Relaxed structures from a DFT study of the Σ3 (22-1)/(001)[1-10] asymmetric tilt grain boundary in rock-salt TiN

They can include metastable forms and reference structures, such as a clean host or a free molecule. Learned potentials proposed many of the starting structures, and made any amorphous part.

One form of the boundary (38 N and 38 Ti atoms), relaxed in r2SCAN:
76
Lattice="2.9926 0 0 0 8.9778 0.0011 0 -1.4283 28.0583" pbc="T T T"
Ti 1.496 0 0
N 0 4.489 0
N 1.496 2 0.727
Ti 0 6.498 0.665
Ti 1.496 4.007 1.436
N 0 8.481 1.412
Ti 0 1.502 2.109
N 1.496 5.983 2.089
N 0 3.485 2.838
Ti 1.496 7.949 2.817
N 1.496 0.984 3.526
Ti 0 5.463 3.545
N 0 7.449 4.218
Ti 1.496 3.083 4.289
N 1.496 5.023 4.849
Ti 0 0.458 4.962
Ti 1.496 6.913 5.545
N 0 2.424 5.625
N 1.496 -0.002 6.303
Ti 1.496 2.098 6.933
N 1.496 6.707 7.643
Ti 0 8.293 7.636
N 1.496 3.865 7.781
Ti 0 5.182 7.771
Ti 1.496 6.814 9.725
Ti 1.496 3.675 9.811
N 0 5.274 9.759
N 0 8.293 9.752
Ti 1.496 0.83 9.853
N 0 2.282 9.863
N 1.496 0.781 11.913
N 1.496 3.779 11.923
Ti 0 5.273 11.883
N 1.496 6.77 11.882
Ti 0 8.253 11.888
Ti 0 2.285 11.956
N 0 -0.712 14.029
Ti 1.496 0.773 14.034
Ti 1.496 3.776 14.029
N 0 5.277 13.988
Ti 1.496 6.78 14.024
N 0 2.276 14.07
N 1.496 3.774 16.135
Ti 0 5.268 16.103
N 1.496 6.772 16.146
Ti 0 -0.7 16.17
N 1.496 0.783 16.176
Ti 0 2.28 16.176
Ti 1.496 3.878 18.247
N 0 5.271 18.196
Ti 1.496 6.723 18.205
N 0 -0.74 18.306
Ti 1.496 0.739 18.333
N 0 2.279 18.299
Ti 0 2.371 20.287
N 1.496 3.688 20.278
Ti 0 -0.74 20.423
N 1.496 0.846 20.416
Ti 1.496 5.455 21.125
N 1.496 7.554 21.756
N 0 5.129 22.433
Ti 1.496 0.64 22.513
Ti 0 7.095 23.096
N 1.496 2.53 23.209
N 0 0.104 23.84
Ti 1.496 4.47 23.769
Ti 0 2.09 24.514
N 1.496 6.568 24.532
Ti 1.496 -0.396 25.241
N 0 4.067 25.221
Ti 0 6.051 25.949
N 1.496 1.57 25.97
N 0 -0.928 26.646
Ti 1.496 3.546 26.622
N 1.496 5.553 27.332
Ti 0 1.055 27.394

One form of the boundary (36 N and 36 Ti atoms), relaxed in r2SCAN:
72
Lattice="2.9926 0 0 0 8.9778 0.0028 0 -2.2923 26.5674" pbc="T T T"
Ti 2.244 3.249 0.329
N 0.748 7.727 0.368
Ti 0.748 0.761 1.021
N 2.244 5.24 1.071
N 0.748 2.749 1.749
Ti 2.244 7.236 1.767
N 2.244 0.249 2.439
Ti 0.748 4.739 2.477
Ti 2.244 2.211 3.185
N 0.748 6.73 3.216
Ti 0.748 -0.247 3.884
N 2.244 4.225 3.894
N 0.748 1.72 4.546
Ti 2.244 6.369 4.729
Ti 0.748 3.794 5.19
N 2.244 8.291 5.208
Ti 2.244 1.201 5.876
N 0.748 5.636 5.877
N 2.244 1.099 7.93
Ti 0.748 5.589 7.875
N 2.244 4.12 8.018
Ti 0.748 -0.466 8.057
Ti 0.748 2.657 8.054
N 2.244 7.096 8.054
Ti 2.244 1.104 10.042
N 0.748 -0.401 10.075
N 0.748 2.602 10.096
Ti 2.244 4.114 10.129
N 0.748 5.591 10.103
Ti 2.244 7.049 10.147
Ti 0.748 -0.391 12.225
N 2.244 1.102 12.203
Ti 0.748 2.591 12.217
N 2.244 4.094 12.248
Ti 0.748 5.59 12.232
N 2.244 7.083 12.246
N 0.748 -0.39 14.322
Ti 2.244 1.104 14.336
N 0.748 2.6 14.32
Ti 2.244 7.085 14.344
Ti 2.244 4.103 14.351
N 0.748 5.592 14.365
Ti 0.748 -0.355 16.422
Ti 0.748 2.58 16.439
N 2.244 1.103 16.465
N 2.244 4.092 16.473
Ti 0.748 5.589 16.526
N 2.244 7.095 16.493
N 0.748 -0.403 18.514
N 0.748 2.574 18.55
Ti 2.244 4.037 18.515
Ti 2.244 7.16 18.511
N 0.748 5.594 18.638
Ti 2.244 1.105 18.693
N 2.244 1.058 20.691
Ti 0.748 5.493 20.692
N 0.748 -1.597 21.36
Ti 2.244 2.9 21.379
Ti 0.748 0.325 21.84
N 2.244 4.973 22.022
N 0.748 2.469 22.674
Ti 2.244 6.941 22.684
N 2.244 -0.036 23.352
Ti 0.748 4.483 23.384
Ti 2.244 1.955 24.091
N 0.748 6.445 24.129
Ti 0.748 -0.542 24.801
N 2.244 3.945 24.82
N 0.748 1.454 25.497
Ti 2.244 5.933 25.547
N 2.244 -1.033 26.2
Ti 0.748 3.445 26.239

One form of the boundary (74 N and 74 Ti atoms), relaxed in r2SCAN:
148
Lattice="5.9852 0 0.0001 0 8.9778 -0.0005 1.4832 -2.0049 27.198" pbc="T T T"
Ti 0.742 7.737 0.332
N 2.245 3.242 0.364
N 5.231 3.24 0.361
Ti 3.748 7.718 0.361
Ti 2.24 5.237 1.039
N 0.751 0.747 1.066
N 3.735 0.749 1.065
Ti 5.251 5.241 1.056
N 2.255 7.225 1.742
Ti 3.762 2.739 1.787
Ti 0.732 2.752 1.767
N 5.226 7.233 1.752
Ti 2.24 0.223 2.486
Ti 5.237 0.246 2.478
N 0.752 4.738 2.474
N 3.741 4.734 2.455
Ti 0.749 6.74 3.103
N 2.24 2.239 3.196
N 5.239 2.24 3.21
Ti 3.733 6.689 3.233
N 0.74 -0.257 3.864
N 3.739 -0.277 3.855
Ti 2.266 4.314 3.919
Ti 5.214 4.283 3.94
Ti 0.819 1.827 4.593
Ti 3.655 1.766 4.583
N 5.28 6.246 4.578
N 2.218 6.259 4.569
N 3.749 3.665 5.13
N 0.758 3.805 5.208
Ti 5.23 8.149 5.16
Ti 2.235 8.213 5.2
N 2.21 1.299 5.998
Ti 0.796 5.703 5.963
Ti 3.816 3.569 7.105
N 5.224 2.015 7.232
N 2.237 7.916 7.234
N 5.187 8.047 7.204
Ti 0.74 0.453 7.285
Ti 3.719 0.586 7.286
Ti 0.683 3.453 7.282
N 2.273 4.927 7.29
N 5.246 4.953 7.301
Ti 3.718 6.463 7.303
N 0.742 0.487 9.348
N 3.726 0.491 9.343
Ti 2.202 4.997 9.334
N 3.731 6.477 9.317
Ti 2.193 7.944 9.261
Ti 5.254 7.956 9.273
Ti 5.226 1.99 9.357
N 0.751 3.475 9.36
N 3.738 3.497 9.36
Ti 5.262 4.977 9.357
N 0.74 6.468 9.446
Ti 2.249 2.013 9.466
Ti 0.738 3.492 11.444
Ti 0.743 0.47 11.483
Ti 3.737 0.482 11.452
N 2.241 1.989 11.488
N 5.228 1.988 11.474
Ti 3.737 3.495 11.495
N 2.237 4.984 11.48
N 5.23 4.99 11.499
Ti 0.746 6.48 11.527
Ti 3.727 6.489 11.459
N 2.24 7.968 11.464
N 5.228 7.969 11.462
Ti 2.244 -1.002 13.604
N 0.741 0.487 13.576
N 3.734 0.492 13.602
Ti 2.237 1.985 13.576
Ti 5.226 1.99 13.597
N 0.742 3.486 13.599
N 3.734 3.486 13.599
Ti 2.243 4.982 13.601
Ti 5.232 4.986 13.621
N 0.743 6.484 13.621
N 3.735 6.48 13.596
Ti 5.225 7.974 13.594
N 2.24 -0.997 15.736
N 5.229 -0.997 15.733
Ti 3.742 0.482 15.739
Ti 6.723 0.492 15.671
N 2.239 1.981 15.699
N 5.231 1.988 15.718
Ti 3.732 3.477 15.703
N 2.24 4.984 15.724
N 5.228 4.983 15.71
Ti 3.732 6.489 15.746
Ti 6.726 6.501 15.715
Ti 6.73 3.48 15.753
Ti 5.22 4.958 17.732
N 6.728 0.503 17.752
Ti 2.207 1.994 17.841
N 3.731 3.474 17.838
N 6.718 3.497 17.838
Ti 2.243 4.981 17.841
N 6.727 6.484 17.85
Ti 2.215 -0.984 17.925
Ti 5.276 -0.972 17.937
N 3.738 0.494 17.88
Ti 5.266 1.974 17.864
N 3.742 6.48 17.855
Ti 3.751 0.509 19.895
N 2.223 2.019 19.897
N 5.196 2.045 19.907
Ti 6.786 3.519 19.916
Ti 3.75 6.386 19.912
Ti 6.728 6.519 19.912
N 2.282 -1.075 19.994
N 5.232 -0.944 19.964
N 2.245 4.956 19.966
Ti 3.653 3.403 20.093
Ti 6.673 1.269 21.235
N 5.259 5.672 21.2
Ti 2.239 -1.178 22.038
Ti 5.234 -1.241 21.998
N 6.711 3.166 21.99
N 3.72 3.306 22.068
N 2.189 0.726 22.62
N 5.251 0.713 22.629
Ti 6.65 5.144 22.605
Ti 3.814 5.206 22.615
Ti 2.255 2.688 23.258
Ti 5.203 2.657 23.279
N 3.73 7.249 23.343
N 6.729 7.228 23.334
Ti 3.736 0.282 23.965
N 2.23 4.732 23.988
N 5.229 4.733 24.002
Ti 6.72 0.232 24.095
N 3.727 2.237 24.742
N 6.717 2.233 24.723
Ti 2.232 6.725 24.72
Ti 5.229 6.749 24.712
N 2.243 -0.261 25.446
Ti 3.707 4.232 25.411
Ti 6.737 4.22 25.431
N 5.214 -0.254 25.456
Ti 2.218 1.73 26.142
N 3.734 6.223 26.133
N 6.718 6.224 26.132
Ti 5.229 1.735 26.159
Ti 3.721 -0.747 26.837
N 2.237 3.731 26.837
N 5.224 3.73 26.834
Ti 6.727 -0.765 26.866

One form of the boundary (37 N and 37 Ti atoms), relaxed in r2SCAN:
74
Lattice="2.9926 0 0 0 8.9778 0.0012 1.4963 -1.9748 27.1801" pbc="T T T"
Ti 0.748 7.721 0.336
N 2.244 3.244 0.372
Ti 2.244 5.242 1.043
N 0.748 0.751 1.065
N 2.244 7.226 1.728
Ti 0.748 2.762 1.793
Ti 2.244 0.23 2.464
N 0.748 4.725 2.49
Ti 0.748 6.704 3.15
N 2.244 2.233 3.184
N 0.748 8.691 3.848
Ti 2.244 4.328 4.007
N 2.244 6.264 4.485
Ti 0.748 1.721 4.644
N 0.748 3.674 5.157
Ti 2.244 8.144 5.157
N 2.244 1.226 5.96
Ti 0.748 3.651 7.117
Ti 0.748 0.493 7.232
N 2.244 5.003 7.318
Ti 0.748 6.428 7.342
N 2.244 7.913 7.251
N 0.748 0.519 9.335
N 0.748 3.501 9.349
N 0.748 6.493 9.345
Ti 2.244 8.038 9.324
Ti 2.244 2.022 9.384
Ti 2.244 4.926 9.401
Ti 0.748 0.502 11.461
N 2.244 2.007 11.461
Ti 0.748 3.508 11.467
N 2.244 5.002 11.493
Ti 0.748 6.5 11.49
N 2.244 7.99 11.458
Ti 2.244 -0.986 13.59
N 0.748 0.509 13.583
Ti 2.244 1.998 13.598
N 0.748 3.503 13.59
Ti 2.244 5.009 13.583
N 3.741 6.498 13.597
N 2.244 -0.984 15.722
Ti 3.741 0.507 15.691
N 2.244 2.005 15.688
Ti 3.741 3.499 15.713
N 2.244 4.999 15.72
Ti 3.741 6.505 15.719
N 3.741 0.514 17.836
Ti 2.244 2.081 17.78
N 3.741 3.506 17.831
Ti 2.244 4.985 17.796
N 3.741 6.487 17.845
Ti 2.244 -1.031 17.857
Ti 3.741 0.579 19.838
N 2.244 -0.906 19.929
N 2.244 2.004 19.862
Ti 3.741 6.514 19.948
Ti 3.741 3.356 20.063
N 2.244 5.781 21.22
Ti 2.244 -1.137 22.024
N 3.741 3.332 22.023
Ti 3.741 5.286 22.537
N 2.244 0.743 22.695
Ti 2.244 2.679 23.173
N 3.741 -1.684 23.333
Ti 3.741 0.302 24.03
N 2.244 4.774 23.997
N 3.741 2.281 24.691
Ti 2.244 6.777 24.716
Ti 3.741 4.245 25.387
N 2.244 -0.22 25.452
Ti 2.244 1.764 26.138
N 3.741 6.256 26.115
Ti 3.741 -0.714 26.845
N 2.244 3.763 26.809
